Relaxed crystal structures

SrOsSi (P4/nmm), relaxed in r2SCAN:
{"group": "P4/nmm", "origin": 2, "cell": {"a": 4.25, "c": 8.343}, "sites": [["Sr", "2c", 0.25, 0.25, 0.7042], ["Os", "2a", 0.75, 0.25, 0], ["Si", "2c", 0.25, 0.25, 0.1295]]}

SrRhSi (P4/nmm), no spin, relaxed in r2SCAN:
{"group": "P4/nmm", "origin": 2, "cell": {"a": 4.075, "c": 8.947}, "sites": [["Sr", "2c", 0.25, 0.25, 0.6958], ["Rh", "2a", 0.75, 0.25, 0], ["Si", "2c", 0.25, 0.25, 0.1359]]}
